Relaxed structures from a DFT study of one Ni atom on free-standing monolayer 1H-MoS2 with two neighbouring S vacancies in the upper face

They can include metastable forms and reference structures, such as a clean host or a free molecule. Learned potentials proposed many of the starting structures, and made any amorphous part.

A slab (Mo27NiS52, net moment 2 μB), relaxed in r2SCAN+rVV10:
80
Lattice="14.2758 8.2421 0 -14.2758 8.2421 0 0 0 17" pbc="T T F"
S -0.815 1.424 6.812
S 2.374 1.423 6.932
S 11.896 6.891 6.914
S 0.777 15.112 6.864
S -5.557 4.14 7.036
S -2.404 4.147 6.962
S 0.809 4.135 6.971
S -10.284 6.883 6.953
S -7.136 6.898 7.049
S -3.975 6.9 7.048
S -0.796 6.904 7.026
S 0.792 9.629 7.041
S 10.305 9.649 6.975
S -0.795 12.364 6.979
S 2.383 12.358 6.971
S 5.566 12.366 7.029
S 3.971 4.127 7.07
S 7.136 4.142 7.084
S 2.389 6.877 7.055
S 5.558 6.875 7.081
S 8.731 6.889 7.054
S -5.561 9.648 7.076
S -2.387 9.643 7.053
S 3.972 9.618 7.054
S 7.143 9.623 7.054
S -8.74 9.652 7.064
S -3.964 12.39 7.055
Mo 13.507 7.878 8.347
Mo 0.704 2.249 8.442
Mo -11.949 7.792 8.425
Mo -2.321 2.288 8.452
Mo -0.797 5.025 8.531
Mo 10.378 7.829 8.549
Mo 0.788 13.326 8.479
Mo 3.946 13.306 8.538
Mo 3.908 2.282 8.601
Mo -3.96 5.045 8.578
Mo 2.364 5.027 8.595
Mo 5.545 5.045 8.639
Mo -7.141 5.057 8.594
Mo 8.743 5.069 8.621
Mo -8.752 7.803 8.584
Mo -5.556 7.805 8.617
Mo -2.378 7.803 8.6
Mo 0.791 7.795 8.597
Mo 3.963 7.796 8.624
Mo 7.157 7.805 8.623
Mo 5.557 10.548 8.604
Mo -7.152 10.552 8.635
Mo -3.958 10.565 8.619
Mo -0.786 10.567 8.59
Mo 2.376 10.56 8.584
Mo 8.747 10.551 8.586
Mo -2.325 13.341 8.552
S 2.137 1.251 10.067
S 0.724 4.018 10.072
S -5.54 4.137 10.144
S -2.329 4.055 10.076
S -0.794 6.841 10.128
S -10.433 6.897 10.066
S 8.8 6.92 10.149
S 12.119 7.016 10.055
S 0.794 9.641 10.146
S 10.437 9.644 10.084
S -3.905 12.43 10.147
S 5.523 12.402 10.131
S -0.739 12.472 10.104
S 2.34 12.458 10.09
Ni 0.682 15.281 10.117
S 3.923 4.103 10.171
S 7.15 4.146 10.188
S -7.167 6.886 10.154
S -3.955 6.868 10.155
S 2.36 6.86 10.162
S 5.559 6.89 10.184
S -8.778 9.615 10.163
S -5.548 9.638 10.179
S -2.362 9.645 10.16
S 7.164 9.646 10.162
S 3.956 9.65 10.161

A slab (Mo27NiS52, net moment 2 μB), relaxed in r2SCAN+rVV10:
80
Lattice="14.2758 8.2421 0 -14.2758 8.2421 0 0 0 17" pbc="T T F"
Ni -11.835 7.799 6.374
S -0.835 1.372 7.295
S 2.354 1.435 7.314
S 0.734 15.084 7.256
S -2.411 4.12 7.423
S 0.793 4.138 7.399
S -10.248 6.836 7.35
S 11.922 6.893 7.385
S 10.308 9.634 7.438
S -0.78 12.349 7.431
S 2.365 12.331 7.41
S -5.557 4.12 7.491
S 3.972 4.111 7.503
S 7.142 4.126 7.522
S -7.131 6.877 7.495
S -3.975 6.878 7.501
S -0.803 6.886 7.475
S 2.386 6.862 7.495
S 5.56 6.858 7.522
S 8.738 6.872 7.502
S -8.736 9.629 7.495
S -5.555 9.627 7.519
S -2.385 9.625 7.5
S 0.788 9.606 7.485
S 3.972 9.596 7.498
S 7.148 9.603 7.504
S 5.57 12.336 7.471
S -3.955 12.375 7.498
Mo 13.548 7.828 8.828
Mo 0.707 2.241 8.855
Mo -2.323 2.268 8.924
Mo -12.008 7.745 8.883
Mo 0.808 13.336 8.911
Mo -7.147 5.038 9.041
Mo -3.963 5.026 9.036
Mo -0.803 5.008 8.98
Mo 2.36 5.007 9.026
Mo -8.753 7.792 9.022
Mo 0.79 7.775 9.042
Mo 10.378 7.814 9.003
Mo -10.362 10.498 9.026
Mo -0.783 10.549 9.036
Mo 2.371 10.536 9.025
Mo 8.745 10.532 9.043
Mo -2.318 13.326 8.996
Mo 3.935 13.272 8.968
Mo 5.546 5.025 9.075
Mo 8.748 5.05 9.064
Mo -5.557 7.786 9.065
Mo -2.38 7.787 9.051
Mo 3.963 7.774 9.065
Mo 7.158 7.783 9.069
Mo -7.153 10.533 9.069
Mo -3.955 10.55 9.064
Mo 5.556 10.526 9.05
S 2.128 1.233 10.475
S -2.329 4.043 10.538
S 0.726 3.994 10.507
S -10.461 6.874 10.485
S 12.109 6.991 10.5
S 10.429 9.623 10.549
S 2.335 12.444 10.525
S -0.724 12.464 10.539
S -5.549 4.121 10.598
S 3.919 4.077 10.6
S -0.794 6.825 10.577
S 2.36 6.834 10.601
S -7.177 6.87 10.599
S -3.959 6.854 10.608
S 5.557 6.865 10.626
S 8.799 6.897 10.597
S -8.785 9.599 10.597
S -5.552 9.624 10.621
S -2.361 9.632 10.608
S 0.795 9.622 10.592
S 3.952 9.629 10.604
S 7.159 9.622 10.612
S -7.127 12.366 10.625
S -3.899 12.413 10.593
S 5.511 12.383 10.574

A slab (Mo27NiS52, net moment 2 μB), relaxed in r2SCAN+rVV10:
80
Lattice="14.2758 8.2421 0 -14.2758 8.2421 0 0 0 17" pbc="T T F"
Ni 0.811 0.468 6.497
S -0.953 1.41 7.042
S 0.746 14.953 7.042
S 2.502 1.444 7.12
S 0.806 4.154 7.213
S -10.274 6.862 7.213
S 11.901 6.87 7.199
S -2.437 4.141 7.265
S -0.805 6.892 7.329
S 10.273 9.641 7.29
S -0.789 12.317 7.29
S 2.369 12.302 7.265
S 5.567 12.34 7.329
S -5.569 4.125 7.351
S 3.999 4.129 7.364
S 7.151 4.128 7.399
S -7.134 6.881 7.356
S -3.984 6.886 7.365
S 2.393 6.864 7.356
S 5.567 6.86 7.394
S 8.732 6.869 7.365
S -8.7 9.64 7.364
S -5.551 9.632 7.394
S -2.389 9.618 7.37
S 0.788 9.597 7.351
S 3.973 9.589 7.365
S 7.136 9.604 7.37
S -3.96 12.368 7.366
Mo 0.71 2.25 8.63
Mo -11.971 7.731 8.63
Mo 13.533 7.812 8.597
Mo -2.351 2.285 8.76
Mo -0.804 5.002 8.814
Mo 10.383 7.815 8.847
Mo -2.316 13.325 8.847
Mo 0.804 13.304 8.76
Mo 3.931 13.285 8.814
Mo 3.938 2.273 8.883
Mo -7.153 5.042 8.903
Mo -3.973 5.032 8.893
Mo 2.363 5.002 8.875
Mo 5.556 5.032 8.949
Mo 8.755 5.054 8.937
Mo -8.761 7.786 8.875
Mo -5.562 7.789 8.935
Mo -2.382 7.781 8.916
Mo 0.791 7.767 8.903
Mo 3.966 7.771 8.935
Mo 7.16 7.787 8.939
Mo -7.14 10.536 8.949
Mo -3.951 10.548 8.939
Mo -0.784 10.534 8.904
Mo 2.372 10.525 8.893
Mo 5.548 10.529 8.916
Mo 8.731 10.537 8.904
S 2.117 1.221 10.237
S 0.719 3.954 10.324
S -10.491 6.886 10.324
S 12.15 7.014 10.326
S -2.33 4.044 10.378
S -0.792 6.802 10.43
S 10.43 9.626 10.395
S 2.338 12.443 10.378
S 5.496 12.395 10.43
S -0.724 12.46 10.395
S -5.556 4.125 10.46
S 3.917 4.079 10.463
S 7.158 4.131 10.503
S 2.357 6.819 10.461
S -7.191 6.873 10.461
S -3.963 6.851 10.474
S 5.561 6.869 10.5
S 8.815 6.908 10.46
S -8.784 9.594 10.463
S -5.545 9.622 10.5
S -2.359 9.621 10.479
S 0.796 9.609 10.46
S 3.952 9.625 10.474
S 7.153 9.63 10.479
S -3.885 12.421 10.46

A slab (Mo27NiS52, net moment 2 μB), relaxed in r2SCAN+rVV10:
80
Lattice="14.2758 8.2421 0 -14.2758 8.2421 0 0 0 17" pbc="T T F"
S 0.807 15.076 6.811
S -0.819 1.37 6.865
S 11.897 6.867 6.914
S -11.874 9.597 6.932
S -5.558 4.124 7.042
S -2.399 4.137 6.974
S 0.801 4.147 6.954
S -10.307 6.885 6.971
S -0.802 6.89 7.03
S 2.387 6.866 7.049
S 0.789 9.612 7.036
S 3.97 9.602 7.048
S 10.294 9.624 6.982
S 2.372 12.339 6.962
S -0.786 12.352 6.975
S 5.563 12.354 7.026
S 3.971 4.1 7.064
S 7.137 4.12 7.084
S -7.143 6.883 7.056
S -3.978 6.883 7.056
S 5.557 6.854 7.077
S 8.73 6.867 7.056
S -8.734 9.629 7.07
S -5.561 9.629 7.082
S -2.389 9.627 7.054
S 7.14 9.606 7.054
S -3.962 12.37 7.056
Mo -0.717 16.011 8.346
Mo 0.757 2.25 8.425
Mo -11.994 7.737 8.441
Mo -2.357 2.272 8.482
Mo -0.798 5.017 8.54
Mo 0.803 13.34 8.452
Mo 3.935 13.292 8.531
Mo -7.147 5.04 8.598
Mo -3.961 5.029 8.586
Mo 2.363 5.014 8.585
Mo 5.544 5.024 8.636
Mo 8.743 5.048 8.622
Mo -8.758 7.787 8.595
Mo -5.561 7.788 8.624
Mo -2.381 7.791 8.605
Mo 0.791 7.782 8.594
Mo 3.963 7.78 8.618
Mo 7.153 7.785 8.62
Mo 10.374 7.81 8.554
Mo -10.364 10.496 8.601
Mo -7.152 10.533 8.64
Mo -3.956 10.549 8.623
Mo 2.371 10.543 8.578
Mo 5.551 10.533 8.601
Mo 8.741 10.53 8.592
Mo -0.783 10.552 8.587
Mo -2.324 13.327 8.55
Ni -0.709 1.197 10.118
S 2.132 1.233 10.068
S 0.738 4.011 10.066
S -5.547 4.12 10.147
S -2.335 4.051 10.092
S -0.792 6.835 10.132
S -10.452 6.87 10.072
S 8.793 6.898 10.149
S 12.119 7 10.056
S 0.795 9.629 10.144
S 10.413 9.618 10.106
S -3.9 12.415 10.149
S 5.51 12.387 10.128
S -0.722 12.469 10.085
S 2.329 12.45 10.076
S 3.92 4.085 10.163
S 7.147 4.129 10.189
S 2.362 6.844 10.155
S -7.173 6.866 10.162
S -3.958 6.854 10.162
S 5.554 6.87 10.18
S -8.779 9.598 10.171
S -5.548 9.622 10.184
S -2.358 9.634 10.163
S 3.952 9.635 10.155
S 7.153 9.627 10.161

A slab (Mo27NiS52, net moment 2 μB), relaxed in r2SCAN+rVV10:
80
Lattice="14.2758 8.2421 0 -14.2758 8.2421 0 0 0 17" pbc="T T F"
S -0.823 1.884 6.497
S 2.383 1.381 7.019
S -2.461 4.266 6.998
S 0.859 4.26 6.993
S -5.574 4.128 7.144
S -10.305 6.875 7.096
S -0.808 6.968 7.099
S 10.299 9.572 7.093
S 2.423 12.297 7.055
S 0.75 15.074 7.085
S 3.994 4.118 7.17
S -7.153 6.888 7.182
S -4.008 6.922 7.166
S 2.414 6.9 7.152
S 5.586 6.853 7.21
S 8.765 6.857 7.234
S -8.739 9.63 7.195
S -5.575 9.642 7.229
S -2.412 9.638 7.203
S 0.791 9.623 7.161
S 4.008 9.589 7.163
S 7.158 9.597 7.181
S -0.865 12.293 7.152
S -7.121 12.368 7.242
S -3.957 12.379 7.25
S 5.562 12.355 7.155
S -2.295 15.128 7.308
Ni 13.525 8.386 7.666
Mo -2.254 2.382 8.391
Mo 0.655 2.369 8.384
Mo -0.798 5.083 8.563
Mo -11.974 7.776 8.573
Mo 0.79 13.172 8.592
Mo 3.884 2.274 8.693
Mo -7.146 5.041 8.718
Mo 2.379 5.045 8.674
Mo -3.98 5.057 8.674
Mo -8.769 7.785 8.718
Mo -2.393 7.794 8.72
Mo 0.798 7.789 8.697
Mo 3.984 7.782 8.74
Mo -0.79 10.514 8.747
Mo 2.407 10.511 8.691
Mo 5.569 10.529 8.726
Mo 8.769 10.542 8.691
Mo 3.932 13.286 8.66
Mo 5.545 5.027 8.77
Mo -5.578 7.792 8.757
Mo 7.166 7.787 8.766
Mo 10.36 7.804 8.772
Mo -7.171 10.532 8.785
Mo -3.978 10.534 8.792
Mo -2.371 13.249 8.841
Mo -5.535 13.284 8.808
Mo -0.359 15.267 9.335
S 2.041 1.318 10.104
S 0.693 4.035 10.095
S -2.289 4.051 10.101
S -0.789 6.827 10.219
S -10.463 6.883 10.202
S 10.531 9.701 10.153
S 2.358 12.386 10.21
S -5.529 4.12 10.257
S 3.894 4.085 10.275
S 7.116 4.12 10.345
S -3.964 6.844 10.278
S 2.364 6.846 10.263
S -7.187 6.861 10.29
S 5.555 6.872 10.316
S 8.759 6.908 10.333
S -8.827 9.6 10.289
S -5.583 9.602 10.338
S -2.368 9.592 10.315
S 0.826 9.597 10.27
S 3.98 9.623 10.284
S 7.191 9.647 10.285
S -0.713 12.377 10.324
S 5.518 12.386 10.251
S -3.968 12.34 10.376
S -2.386 15.095 10.503

A slab (Mo27NiS52, net moment 2 μB), relaxed in r2SCAN+rVV10:
80
Lattice="14.2758 8.2421 0 -14.2758 8.2421 0 0 0 17" pbc="T T F"
Ni 11.873 8.681 6.543
S -0.669 1.482 6.926
S -2.333 14.933 7.021
S 10.197 9.725 7.11
S 0.811 15.062 7.056
S 0.837 4.148 7.219
S -2.406 4.168 7.18
S -10.302 6.884 7.227
S -11.864 9.623 7.192
S -0.764 12.311 7.243
S 2.366 12.332 7.237
S 3.976 4.106 7.333
S -5.588 4.158 7.289
S 8.7 6.847 7.259
S -7.151 6.891 7.324
S -3.983 6.893 7.316
S -0.795 6.896 7.291
S 2.391 6.867 7.325
S 5.543 6.852 7.335
S -8.733 9.631 7.338
S -2.385 9.615 7.327
S 0.792 9.601 7.316
S 3.957 9.603 7.322
S 7.102 9.616 7.296
S -3.97 12.328 7.305
S -7.146 12.352 7.342
S 5.549 12.36 7.293
S -5.565 9.619 7.351
Mo 13.538 7.831 8.488
Mo -2.317 2.292 8.616
Mo 0.736 2.24 8.667
Mo -11.998 7.744 8.677
Mo 10.367 7.802 8.694
Mo 0.803 13.341 8.719
Mo -3.964 5.027 8.826
Mo -0.795 5.007 8.774
Mo 8.713 10.551 8.82
Mo -2.319 13.288 8.787
Mo 3.927 13.295 8.799
Mo 3.916 2.261 8.866
Mo -7.159 5.049 8.861
Mo 2.374 5.015 8.858
Mo 5.549 5.026 8.899
Mo -8.765 7.79 8.861
Mo -5.565 7.783 8.895
Mo -2.38 7.779 8.872
Mo 0.793 7.773 8.871
Mo 3.964 7.781 8.891
Mo 7.154 7.788 8.854
Mo -7.151 10.531 8.908
Mo -3.959 10.534 8.89
Mo -0.78 10.536 8.864
Mo 2.367 10.541 8.858
Mo 5.54 10.537 8.865
Mo -5.529 13.287 8.859
S 12.123 7.017 10.179
S 10.447 9.614 10.232
S 2.123 1.231 10.299
S -2.324 3.998 10.296
S 0.726 3.991 10.313
S -10.473 6.882 10.329
S -5.546 4.116 10.395
S 3.928 4.085 10.437
S 7.163 4.139 10.446
S -3.958 6.833 10.422
S -0.795 6.804 10.393
S 2.366 6.84 10.433
S -7.182 6.867 10.432
S 5.575 6.877 10.438
S 8.832 6.92 10.351
S -8.782 9.6 10.441
S -2.361 9.619 10.436
S 0.795 9.618 10.426
S 3.954 9.636 10.431
S 7.162 9.625 10.404
S -3.9 12.416 10.398
S 5.503 12.39 10.396
S -0.729 12.468 10.352
S 2.324 12.457 10.35
S -5.55 9.617 10.457

A slab (Mo27NiS52, net moment 2 μB), relaxed in r2SCAN+rVV10:
80
Lattice="14.2758 8.2421 0 -14.2758 8.2421 0 0 0 17" pbc="T T F"
S -0.906 1.492 6.801
S -10.134 6.802 6.811
S 2.373 1.431 6.877
S 0.793 4.117 6.942
S -2.453 4.261 6.871
S 10.18 9.669 6.905
S 2.469 12.259 6.888
S -5.564 4.167 6.973
S -7.069 6.916 6.984
S -0.8 6.913 7.014
S 8.667 6.863 7.027
S 11.872 6.932 7
S -3.965 6.966 7.013
S 3.975 9.543 7.02
S 0.785 9.606 7.037
S 7.105 9.584 7.01
S -8.729 9.674 7.037
S 5.61 12.315 6.959
S -0.804 12.36 6.989
S 0.821 15.069 7.017
S 3.964 4.088 7.073
S 7.132 4.143 7.095
S 2.369 6.831 7.052
S 5.526 6.824 7.073
S -5.543 9.696 7.074
S -2.38 9.67 7.063
S -3.942 12.425 7.076
Mo -11.729 7.761 8.276
Ni 12.777 8.416 8.337
Mo 0.659 2.217 8.381
Mo -2.473 2.434 8.359
Mo 0.912 13.199 8.423
Mo -0.825 5.021 8.501
Mo -7.127 5.066 8.527
Mo -3.983 5.107 8.528
Mo -8.685 7.79 8.508
Mo 10.24 7.857 8.527
Mo 2.411 10.502 8.55
Mo 8.687 10.574 8.53
Mo 4.009 13.252 8.454
Mo 2.337 4.974 8.587
Mo 8.735 5.078 8.633
Mo 3.949 7.747 8.615
Mo -5.539 7.835 8.591
Mo -2.378 7.821 8.594
Mo 0.786 7.773 8.591
Mo 7.113 7.78 8.606
Mo -10.389 10.475 8.577
Mo 5.551 10.511 8.559
Mo -7.153 10.557 8.634
Mo -3.946 10.596 8.634
Mo -0.772 10.57 8.597
Mo -2.31 13.365 8.578
Mo 5.527 5.016 8.65
Mo 0.297 15.537 9.256
S 0.676 3.952 10.039
S -2.395 4.113 10.037
S -10.335 6.853 9.974
S 12.065 7.135 10.03
S 10.346 9.712 10.029
S -5.56 4.164 10.088
S -0.802 6.827 10.115
S -7.146 6.885 10.106
S -3.964 6.896 10.138
S -12.359 9.27 10.083
S -8.788 9.573 10.127
S 0.817 9.626 10.134
S 3.969 9.61 10.139
S 7.138 9.644 10.127
S 2.437 12.397 10.055
S 5.553 12.382 10.067
S -0.686 12.492 10.121
S 3.889 4.04 10.163
S 7.141 4.136 10.199
S 2.34 6.811 10.155
S 5.532 6.862 10.186
S 8.737 6.931 10.155
S -5.544 9.653 10.177
S -2.349 9.657 10.168
S -3.89 12.463 10.169

A slab (Mo27NiS52, net moment 2 μB), relaxed in r2SCAN+rVV10:
80
Lattice="14.2758 8.2421 0 -14.2758 8.2421 0 0 0 17" pbc="T T F"
S 0.823 4.308 6.811
S 0.839 14.954 6.801
S -2.425 4.252 6.887
S -10.314 6.871 6.942
S -11.851 9.582 6.877
S -0.812 12.224 6.905
S 2.463 12.23 6.871
S -0.816 1.419 7.017
S -5.565 4.119 7.037
S 4.013 4.089 7.037
S -4.024 6.914 7.02
S -0.806 6.944 6.959
S 2.455 6.905 6.985
S -2.423 9.604 7.01
S 0.826 9.583 6.973
S 4.05 9.568 7.013
S 10.301 9.609 6.989
S -3.999 12.317 7.028
S 5.587 12.335 7.014
S -2.337 15.058 7
S 5.625 6.836 7.074
S -7.176 6.879 7.053
S 8.789 6.859 7.077
S -8.754 9.632 7.073
S -5.604 9.617 7.073
S 7.184 9.589 7.063
S -7.122 12.348 7.095
Mo 0.856 2.447 8.276
Ni -0.599 15.1 8.336
Mo -2.39 2.434 8.423
Mo -12.027 7.705 8.381
Mo 0.871 13.126 8.359
Mo -3.976 5.08 8.55
Mo -0.795 5.089 8.454
Mo 2.404 5.068 8.508
Mo 0.824 7.78 8.528
Mo -0.775 10.479 8.53
Mo 2.431 10.483 8.528
Mo -2.352 13.182 8.528
Mo 3.936 13.26 8.501
Mo 3.877 2.251 8.577
Mo -7.151 5.037 8.591
Mo 5.565 5.012 8.635
Mo -8.8 7.78 8.587
Mo -5.593 7.789 8.616
Mo -2.398 7.795 8.559
Mo 4.016 7.771 8.592
Mo 7.203 7.77 8.635
Mo 10.419 7.802 8.578
Mo -3.982 10.513 8.606
Mo 5.584 10.515 8.595
Mo 8.768 10.531 8.598
Mo -5.511 13.268 8.633
Mo -7.169 10.521 8.651
Mo -0.673 0.731 9.257
S 0.767 4.108 9.974
S -10.516 6.853 10.039
S -0.692 12.347 10.029
S 2.364 12.354 10.037
S -2.064 15.123 10.03
S 1.845 1.145 10.084
S -5.531 4.137 10.134
S 3.896 4.088 10.127
S -2.322 4.155 10.055
S -3.969 6.875 10.139
S -0.777 6.861 10.067
S 2.389 6.854 10.106
S -2.355 9.603 10.127
S 0.825 9.588 10.088
S 3.99 9.604 10.138
S 10.475 9.645 10.121
S 5.511 12.377 10.115
S -7.208 6.864 10.156
S 5.587 6.857 10.177
S 8.848 6.884 10.169
S -8.833 9.592 10.164
S -5.568 9.603 10.187
S 7.188 9.622 10.168
S -3.906 12.344 10.155
S -7.124 12.36 10.199

A slab (Mo27NiS52, net moment 2 μB), relaxed in r2SCAN+rVV10:
80
Lattice="14.2758 8.2421 0 -14.2758 8.2421 0 0 0 17" pbc="T T F"
Ni -0.829 16.003 6.354
S -0.796 1.436 7.26
S -2.423 15.083 7.327
S 0.848 15.073 7.26
S -2.395 4.129 7.43
S 0.833 4.131 7.42
S -10.28 6.894 7.42
S -11.862 9.633 7.387
S 10.318 9.643 7.435
S 2.38 12.342 7.43
S -0.764 12.353 7.435
S -5.546 4.132 7.499
S 3.99 4.116 7.524
S -7.124 6.887 7.513
S -3.962 6.885 7.513
S -0.782 6.886 7.487
S 2.404 6.868 7.513
S 5.568 6.863 7.539
S 8.73 6.875 7.508
S -8.714 9.636 7.524
S -5.546 9.629 7.539
S -2.371 9.626 7.513
S 0.808 9.612 7.499
S 3.984 9.607 7.513
S 7.153 9.614 7.513
S -7.125 12.368 7.542
S -3.955 12.362 7.508
S 5.574 12.361 7.486
Mo -0.689 16.084 8.832
Mo 0.752 2.232 8.882
Mo -2.312 2.269 8.925
Mo -11.965 7.773 8.882
Mo 0.811 13.344 8.925
Mo -3.947 5.032 9.044
Mo -0.78 5.006 8.99
Mo 2.382 5.016 9.049
Mo -8.739 7.793 9.049
Mo 10.376 7.825 8.998
Mo 2.386 10.547 9.044
Mo 8.758 10.541 9.045
Mo -0.766 10.553 9.045
Mo -2.309 13.312 8.998
Mo 3.947 13.302 8.989
Mo -7.132 5.047 9.056
Mo 5.56 5.032 9.097
Mo -5.543 7.79 9.082
Mo -2.362 7.788 9.062
Mo 0.806 7.781 9.056
Mo 3.977 7.785 9.083
Mo 7.165 7.792 9.08
Mo -10.342 10.511 9.053
Mo -7.135 10.538 9.097
Mo -3.943 10.548 9.08
Mo 5.565 10.541 9.062
Mo -5.518 13.296 9.075
S -2.312 4.042 10.54
S 0.747 3.997 10.523
S -10.438 6.887 10.523
S -12.114 9.488 10.507
S 10.442 9.626 10.545
S -0.716 12.469 10.545
S 2.347 12.457 10.54
S -2.153 15.239 10.463
S -5.531 4.124 10.606
S 3.938 4.09 10.627
S -0.776 6.823 10.587
S 2.375 6.846 10.62
S -7.157 6.872 10.62
S -3.94 6.855 10.62
S 5.571 6.877 10.643
S 8.81 6.906 10.603
S -8.763 9.604 10.627
S -5.533 9.625 10.643
S -2.342 9.633 10.619
S 0.808 9.629 10.606
S 3.969 9.641 10.62
S 7.173 9.636 10.619
S -7.11 12.377 10.646
S -3.888 12.415 10.603
S 5.522 12.397 10.587
